Relaxed point defects in YZr4N6 (Cmcm)

Each is one defect in a periodic cell, named by the atoms that it adds and removes. Nearby atoms may have rearranged, and its site needn't be the most stable one. Unless it was free, the lattice is the bulk crystal's, which may come from another functional.

Re in place of one Y atom (N60ReY9Zr40, net moment 1 μB), relaxed in r2SCAN:
110
Lattice="-8.007 -5.357 0 0 -10.714 0 0 -21.428 16.3619" pbc="T T T"
N -6.406 -10.69 0
N -3.194 -10.707 0.029
N 0 -10.699 0.006
N -4.813 -5.35 0.029
N -1.601 -5.333 0
Zr -6.429 -14.651 0.794
Zr -4.801 -9.325 0.808
Zr -1.578 -9.294 0.794
Zr -3.206 -3.968 0.808
Zr 0 -3.948 0.814
N 0 -7.731 1.23
N -4.799 -13.17 1.374
N -1.606 -13.155 1.355
N -6.401 -7.798 1.355
N -3.208 -7.813 1.374
Zr -6.441 -11.907 2.293
Zr -3.219 -11.858 2.26
Zr -1.566 -6.55 2.293
Zr -4.788 -6.501 2.26
Zr 0 -11.796 2.39
N -3.19 -15.729 2.616
N -4.817 -10.372 2.616
N 0 -5.01 2.623
N -6.442 -15.65 2.679
N -1.565 -10.293 2.679
Y -6.386 -19.859 4.09
N -4.784 -18.138 4.09
Y -4.872 -14.469 4.09
Y -1.621 -14.502 4.09
N -6.583 -12.972 4.09
N 0 -12.922 4.09
N -3.223 -12.781 4.09
Re 0 -9.515 4.09
Y -3.135 -9.112 4.09
N -1.424 -7.615 4.09
N -6.442 -15.65 5.502
N -1.565 -10.293 5.502
N -4.817 -21.086 5.565
N -3.19 -15.729 5.565
N 0 -15.724 5.558
Zr 0 -11.796 5.791
Zr -6.441 -22.621 5.888
Zr -1.566 -17.264 5.888
Zr -4.788 -17.215 5.921
Zr -3.219 -11.858 5.921
N -6.401 -18.512 6.826
N -3.208 -18.527 6.807
N -4.799 -13.17 6.807
N -1.606 -13.155 6.826
N 0 -18.444 6.951
Zr -4.801 -20.039 7.373
Zr -1.578 -20.008 7.387
Zr -6.429 -14.651 7.387
Zr -3.206 -14.682 7.373
Zr 0 -14.662 7.367
N -6.406 -21.404 8.181
N -3.194 -21.421 8.152
N 0 -21.413 8.175
N -4.813 -16.064 8.152
N -1.601 -16.047 8.181
Zr -1.599 -22.816 8.939
Zr -6.408 -17.459 8.939
Zr -4.808 -22.818 8.966
Zr -3.199 -17.461 8.966
Zr 0 -17.453 8.967
N -6.397 -24.327 9.52
N -3.205 -24.324 9.513
N -4.802 -18.967 9.513
N -1.61 -18.97 9.52
N 0 -13.609 9.506
Zr -4.805 -25.629 10.44
Zr -6.409 -20.274 10.437
Zr -3.202 -20.272 10.44
Zr 0 -20.278 10.442
Zr -1.598 -14.917 10.437
N -6.406 -27.146 10.78
N -4.802 -21.789 10.783
N -1.601 -21.789 10.78
N -3.205 -16.432 10.783
N 0 -16.41 10.809
N -6.403 -30.052 12.271
Y -4.807 -28.37 12.271
N -4.804 -24.702 12.271
N -1.604 -24.695 12.271
Y -6.407 -23.007 12.271
Y -3.2 -23.013 12.271
Y 0 -23.014 12.271
N -3.203 -19.346 12.271
N 0 -19.339 12.271
Y -1.6 -17.65 12.271
N 0 -27.124 13.733
N -6.406 -27.146 13.763
N -3.205 -27.146 13.76
N -4.802 -21.789 13.76
N -1.601 -21.789 13.763
Zr -6.409 -30.988 14.106
Zr -3.202 -30.986 14.103
Zr -4.805 -25.629 14.103
Zr -1.598 -25.631 14.106
Zr 0 -20.278 14.101
N -4.802 -29.681 15.03
N -1.61 -29.684 15.023
N -6.397 -24.327 15.023
N -3.205 -24.324 15.03
N 0 -24.323 15.037
Zr -4.808 -33.532 15.577
Zr -6.408 -28.173 15.603
Zr -3.199 -28.175 15.577
Zr 0 -28.167 15.576
Zr -1.599 -22.816 15.603

Re in place of one Zr atom (N60ReY10Zr39), relaxed in r2SCAN:
110
Lattice="-8.007 -5.357 0 0 -10.714 0 0 -21.428 16.3619" pbc="T T T"
N -8.005 -16.086 0.033
N -6.403 -10.712 0.003
N -1.6 -5.355 0.003
Zr -6.412 -14.678 0.788
Zr -8.005 -9.316 0.793
Zr -4.804 -9.31 0.794
Zr -1.591 -9.321 0.788
Zr -3.199 -3.953 0.794
N -8.005 -13.163 1.335
N -4.803 -13.162 1.34
N -3.199 -7.805 1.339
N -1.602 -13.168 1.353
N -6.401 -7.811 1.353
Zr -8.005 -17.213 2.282
Zr -6.404 -11.851 2.278
Zr -3.2 -11.851 2.275
Zr -4.802 -6.494 2.275
Zr -1.599 -6.494 2.278
N -6.4 -15.696 2.61
N -3.2 -15.701 2.614
N -8.005 -10.347 2.62
N -4.803 -10.344 2.614
N -1.603 -10.339 2.61
Y -6.403 -19.812 4.125
N -8.005 -18.136 4.108
N -4.801 -18.136 4.095
Y -8.005 -14.47 4.126
Y -4.808 -14.464 4.117
Y -1.599 -14.455 4.125
N -6.404 -12.78 4.103
N -3.201 -12.779 4.095
Y -3.195 -9.107 4.117
N -1.598 -7.423 4.102
N -8.005 -21.069 5.588
N -4.798 -21.062 5.584
N -6.387 -15.688 5.569
N -3.204 -15.705 5.584
N -1.615 -10.331 5.569
Zr -4.816 -17.188 5.928
Zr -3.186 -11.831 5.928
Zr -6.392 -22.572 5.952
Zr -8.005 -17.17 5.963
Zr -1.61 -17.215 5.952
N -8.005 -23.879 6.85
N -6.389 -18.561 6.815
N -3.209 -18.515 6.845
N -4.793 -13.158 6.845
N -1.613 -13.204 6.815
Zr -8.005 -20.038 7.402
Zr -4.789 -20.002 7.408
Zr -3.214 -14.645 7.408
Zr -1.547 -20.036 7.493
Zr -6.455 -14.679 7.492
N -8.005 -16.169 8.07
N -6.401 -21.436 8.197
N -3.192 -21.433 8.208
N -4.81 -16.076 8.208
N -1.601 -16.079 8.197
Zr -8.005 -22.921 9.042
Zr -4.793 -22.844 8.987
Zr -1.56 -22.797 8.966
Zr -3.209 -17.487 8.987
Zr -6.443 -17.44 8.966
N -3.202 -24.335 9.519
N -8.005 -18.976 9.532
N -4.801 -18.977 9.519
N -6.357 -24.278 9.586
N -1.646 -18.921 9.585
Re -8.005 -25.704 10.054
Zr -6.381 -20.297 10.441
Zr -1.621 -14.94 10.441
Zr -4.899 -25.671 10.467
Zr -3.104 -20.314 10.467
N -6.402 -27.162 10.805
N -8.005 -21.795 10.803
N -4.789 -21.773 10.8
N -1.601 -21.805 10.805
N -3.213 -16.416 10.8
N -8.005 -24.809 12.126
Y -8.005 -28.288 12.189
Y -6.414 -23.077 12.241
Y -1.588 -17.72 12.241
N -6.414 -30.047 12.263
Y -4.809 -28.387 12.279
N -4.792 -24.708 12.283
N -1.589 -24.691 12.263
Y -3.193 -23.03 12.279
N -3.211 -19.351 12.283
N -8.005 -32.511 13.739
N -6.397 -27.147 13.752
N -3.197 -27.146 13.751
N -4.805 -21.789 13.751
N -1.606 -21.79 13.753
Zr -8.005 -25.6 13.974
Zr -6.408 -30.995 14.074
Zr -3.202 -30.998 14.1
Zr -4.801 -25.641 14.1
Zr -1.595 -25.638 14.074
N -8.005 -29.694 15.037
N -4.806 -29.682 15.017
N -1.592 -29.673 14.984
N -6.411 -24.316 14.984
N -3.197 -24.325 15.017
Zr -8.005 -33.538 15.56
Zr -4.804 -33.532 15.567
Zr -6.416 -28.171 15.565
Zr -3.198 -28.175 15.567
Zr -1.587 -22.814 15.565
N -3.198 -32.133 16.357
N -4.804 -26.776 16.357

Re in place of one N atom (N59ReY10Zr40), relaxed in r2SCAN:
110
Lattice="-8.007 -5.357 0 0 -10.714 0 0 -21.428 16.3619" pbc="T T T"
Zr -6.412 -14.682 0.757
Zr -4.825 -9.319 0.763
Zr -1.629 -9.298 0.76
Zr -0.002 -3.967 0.765
Zr -3.2 -3.947 0.773
N -6.41 -7.839 1.191
N -4.801 -13.164 1.334
N -1.606 -13.188 1.348
N -3.191 -7.838 1.309
N -0.033 -7.796 1.315
Zr -0.029 -11.773 2.015
Zr -4.795 -6.457 2.08
Zr -6.416 -11.894 2.224
Zr -1.617 -6.497 2.247
Zr -3.205 -11.839 2.265
N -3.194 -15.686 2.606
N -6.464 -15.599 2.615
N -4.821 -10.38 2.598
N -1.663 -10.326 2.579
N -0.016 -4.99 2.603
Y -6.404 -20.064 4.091
N -4.953 -18.281 4.091
Re -6.44 -16.997 4.091
Y -1.64 -14.525 4.091
Y -4.796 -14.428 4.091
N -6.434 -12.757 4.091
N -3.133 -12.802 4.091
Y -3.267 -9.077 4.091
Y -0.096 -9.092 4.091
N -1.665 -7.398 4.091
N -4.821 -21.094 5.585
N -3.194 -15.686 5.577
N -0.016 -15.704 5.58
N -6.465 -15.599 5.567
N -1.663 -10.326 5.604
Zr -1.617 -17.211 5.936
Zr -3.205 -11.839 5.917
Zr -6.416 -22.608 5.959
Zr -4.796 -17.171 6.103
Zr -0.029 -11.773 6.168
N -4.801 -13.164 6.848
N -1.606 -13.188 6.834
N -3.191 -18.552 6.874
N -0.033 -18.51 6.867
N -6.41 -18.553 6.992
Zr -4.825 -20.033 7.42
Zr -1.629 -20.012 7.423
Zr -6.412 -14.682 7.426
Zr -3.2 -14.661 7.409
Zr -0.002 -14.681 7.418
N -6.414 -21.449 8.191
N -3.213 -21.438 8.214
N -0.014 -21.429 8.218
N -4.799 -16.079 8.213
N -1.612 -16.074 8.204
Zr -4.812 -22.844 8.982
Zr -1.623 -22.843 9.006
Zr -6.415 -17.509 8.991
Zr -3.212 -17.479 8.981
Zr -0.009 -17.491 8.984
N -6.415 -24.341 9.549
N -3.21 -24.343 9.536
N -4.8 -18.993 9.569
N -1.608 -18.984 9.561
N -0.015 -13.632 9.563
Zr -8.006 -25.669 10.447
Zr -4.813 -25.674 10.447
Zr -6.414 -20.312 10.461
Zr -3.212 -20.303 10.45
Zr -1.608 -14.956 10.455
N -6.405 -27.16 10.822
N -4.813 -21.816 10.803
N -1.606 -21.815 10.808
N -3.201 -16.455 10.812
N -0.007 -16.455 10.804
N -6.413 -30.084 12.272
Y -4.806 -28.406 12.272
N -4.805 -24.728 12.272
N -1.613 -24.724 12.272
Y -6.411 -23.062 12.272
Y -3.213 -23.051 12.272
Y -0.005 -23.051 12.272
N -3.205 -19.373 12.272
N -0.001 -19.375 12.272
Y -1.607 -17.702 12.272
N -6.405 -27.16 13.722
N -3.201 -27.169 13.732
N -0.007 -27.169 13.74
N -4.813 -21.816 13.742
N -1.606 -21.815 13.736
Zr -6.414 -31.026 14.084
Zr -3.212 -31.017 14.094
Zr -8.006 -25.669 14.097
Zr -4.813 -25.674 14.098
Zr -1.608 -25.67 14.089
N -4.801 -29.706 14.976
N -1.608 -29.698 14.983
N -6.415 -24.341 14.995
N -3.21 -24.343 15.008
N -0.015 -24.346 14.981
Zr -1.623 -22.843 15.538
Zr -4.812 -33.558 15.563
Zr -6.415 -28.223 15.553
Zr -3.212 -28.193 15.563
Zr -0.009 -28.205 15.561
N -3.213 -32.152 16.331
N -4.799 -26.793 16.331
N -1.611 -26.787 16.341
N -0.014 -21.429 16.327
N -6.414 -32.163 16.354
